Relaxed structures: Pbcm PbO(100) on P3221 SiO2(10-10)

1 cell of PbO(100) on 1 of SiO2(10-10), with [001] along [1-210]; the film is strained by +3.2% and −2.2% in the plane and +0.1% along its normal. The learned potential PET-MAD placed the film on the substrate, for up to three pairs of terminations. DFT then relaxed up to 6 Å on each side of the interface, with the rest of the substrate held and the rest of the film rigid, and the same atoms of each slab alone.

The interface (46 O, 16 Pb and 15 Si atoms), relaxed in r2SCAN+rVV10:
77
Lattice="4.874 0 0 0 5.3827 0 0 0 56" pbc="T T F"
O 0.984 3.945 6.51
O 2.753 0.761 6.748
Si 1.468 5.165 7.299
Si 3.839 1.584 7.517
O 0.406 1.032 7.605
O 3.558 2.802 8.461
O 1.97 4.863 8.863
Si 2.636 3.586 9.558
O 1.626 2.469 10.133
O 3.572 4.16 10.745
O 4.532 1.18 11.268
Si 1.129 1.802 11.513
Si 3.569 0 11.813
O 2.092 0.604 12.04
O 1.107 2.984 12.608
O 4.112 4.779 13.206
Si 0.173 3.588 13.774
O 4.112 2.398 14.342
O 1.107 4.193 14.94
O 2.092 1.19 15.509
Si 3.569 1.794 15.734
Si 1.132 0 16.035
O 4.529 0.604 16.261
O 3.544 2.984 16.829
O 1.675 4.779 17.427
Si 2.61 3.588 17.995
O 1.675 2.398 18.563
O 3.544 4.193 19.161
O 4.529 1.19 19.73
Si 1.132 1.794 19.956
Si 3.569 0 20.256
O 2.092 0.604 20.482
O 1.107 2.984 21.05
O 4.115 4.78 21.648
Si 0.15 3.566 22.21
O 4.064 2.378 22.739
O 1.052 4.128 23.424
O 2.033 1.151 23.839
Si 3.498 1.763 24.117
Si 1.083 5.378 24.45
O 4.474 0.592 24.667
O 3.418 2.923 25.235
O 1.684 4.863 25.859
Si 2.516 3.569 26.413
O 1.501 2.498 27.062
O 3.506 4.144 27.567
Pb 2.95 0.763 28.5
Pb 0.302 3.191 28.808
O 1.046 5.25 29.223
O 3.275 0.687 30.95
Pb 1.091 0.101 31.472
O 0.841 2.264 31.549
Pb 3.571 2.597 31.948
Pb 3.665 0.531 34.838
Pb 1.228 3.35 34.839
O 1.234 0.14 35.392
O 3.669 3.741 35.388
O 3.672 1.048 37.005
O 1.233 2.83 37.002
Pb 1.229 0.657 37.557
Pb 3.665 3.223 37.553
Pb 3.665 0.531 40.759
Pb 1.228 3.35 40.76
O 1.234 0.14 41.312
O 3.669 3.741 41.309
O 3.672 1.048 42.926
O 1.233 2.83 42.923
Pb 1.229 0.657 43.478
Pb 3.665 3.223 43.474
Pb 3.684 0.522 46.691
Pb 1.247 3.333 46.693
O 1.236 0.136 47.23
O 3.674 3.719 47.228
O 3.684 1.023 48.857
O 1.247 2.83 48.855
Pb 1.233 0.64 49.391
Pb 3.671 3.212 49.39

The strained slab of Pbcm PbO(100) alone (16 O and 16 Pb atoms), relaxed in r2SCAN+rVV10:
32
Lattice="4.874 0 0 0 5.3827 0 0 0 33.6" pbc="T T F"
Pb 3.527 0.566 6.561
Pb 1.09 3.369 6.561
O 1.308 0.155 7.131
O 3.744 3.78 7.13
O 3.742 1.09 8.702
O 1.305 2.842 8.702
Pb 1.092 0.675 9.276
Pb 3.53 3.258 9.275
Pb 3.59 0.574 12.498
Pb 1.152 3.393 12.499
O 3.594 3.784 13.048
O 1.159 0.183 13.052
O 3.597 1.091 14.665
O 1.158 2.873 14.662
Pb 1.153 0.7 15.217
Pb 3.589 3.266 15.213
Pb 3.59 0.574 18.419
Pb 1.152 3.393 18.42
O 1.159 0.183 18.972
O 3.594 3.784 18.969
O 3.597 1.091 20.586
O 1.158 2.873 20.583
Pb 1.153 0.7 21.138
Pb 3.589 3.266 21.134
Pb 3.608 0.565 24.351
Pb 1.172 3.376 24.352
O 1.161 0.179 24.89
O 3.599 3.762 24.888
O 3.609 1.066 26.517
O 1.171 2.873 26.515
Pb 3.595 3.255 27.049
Pb 1.158 0.683 27.051

The interface (46 O, 16 Pb and 15 Si atoms), relaxed in r2SCAN+rVV10:
77
Lattice="4.874 0 0 0 5.3827 0 0 0 57.6" pbc="T T F"
O 4.473 4.505 7.081
Si 4.843 3.753 8.332
O 4.135 2.419 8.874
O 1.075 4.196 9.428
O 2.128 1.178 10.018
Si 3.595 1.794 10.264
Si 1.16 5.38 10.54
O 4.555 0.599 10.771
O 3.562 2.972 11.367
O 1.696 4.76 11.923
Si 2.619 3.579 12.527
O 1.676 2.396 13.091
O 3.544 4.193 13.691
O 4.529 1.19 14.26
Si 1.132 1.794 14.486
Si 3.569 0 14.786
O 2.092 0.604 15.012
O 1.107 2.984 15.58
O 4.112 4.779 16.178
Si 0.173 3.588 16.746
O 4.112 2.398 17.315
O 1.107 4.193 17.913
O 2.092 1.19 18.481
Si 3.569 1.794 18.707
Si 1.132 0 19.007
O 4.529 0.604 19.233
O 3.544 2.984 19.801
O 1.675 4.779 20.399
Si 2.61 3.588 20.967
O 1.675 2.398 21.536
O 3.544 4.193 22.134
O 4.529 1.19 22.702
Si 1.132 1.794 22.928
Si 3.567 0.004 23.226
O 2.087 0.599 23.443
O 1.09 2.972 24.041
O 4.112 4.78 24.617
Si 0.059 3.504 25.165
O 3.94 2.303 25.57
O 0.887 3.99 26.48
O 2.05 0.95 26.739
Si 3.391 1.838 27.034
Si 0.979 5.331 27.354
O 4.453 0.676 27.585
O 3.2 2.997 28.073
Pb 1.831 4.521 29.87
Pb 4.141 1.982 30.176
O 1.524 2.565 30.632
O 3.878 4.286 30.552
O 1.449 5.265 31.937
O 3.892 1.575 32.474
Pb 4.186 4.772 32.709
Pb 1.694 1.98 32.808
Pb 4.205 2.317 35.937
Pb 1.769 4.88 35.936
O 1.773 2.707 36.486
O 4.212 4.489 36.49
O 1.776 0.014 38.104
O 4.21 1.796 38.1
Pb 1.768 2.19 38.651
Pb 4.206 5.006 38.656
Pb 4.205 2.317 41.858
Pb 1.769 4.88 41.857
O 1.773 2.707 42.407
O 4.212 4.489 42.411
O 1.776 0.014 44.025
O 4.21 1.796 44.021
Pb 1.768 2.19 44.572
Pb 4.206 5.006 44.577
Pb 4.225 2.3 47.791
Pb 1.787 4.871 47.789
O 1.777 2.685 48.326
O 4.214 4.485 48.328
O 4.224 1.796 49.953
O 1.788 5.372 49.955
Pb 1.774 2.178 50.488
Pb 4.21 4.989 50.489
